Relaxed structures: bilayer GeP2S6

The layers stand free in vacuum.

One layer alone (GeP2S6), relaxed in r2SCAN+rVV10:
9
Lattice="5.8864 0 0 -2.9432 5.0978 0 0 0 25.92" pbc="T T F"
S 3.924 0.121 14.565
S 1.086 1.64 14.565
S 3.82 3.337 14.565
P 0 0 15.067
Ge 2.943 1.699 16.159
P 0 0 17.25
S 1.963 0.121 17.752
S 4.8 1.639 17.752
S 2.067 3.337 17.752
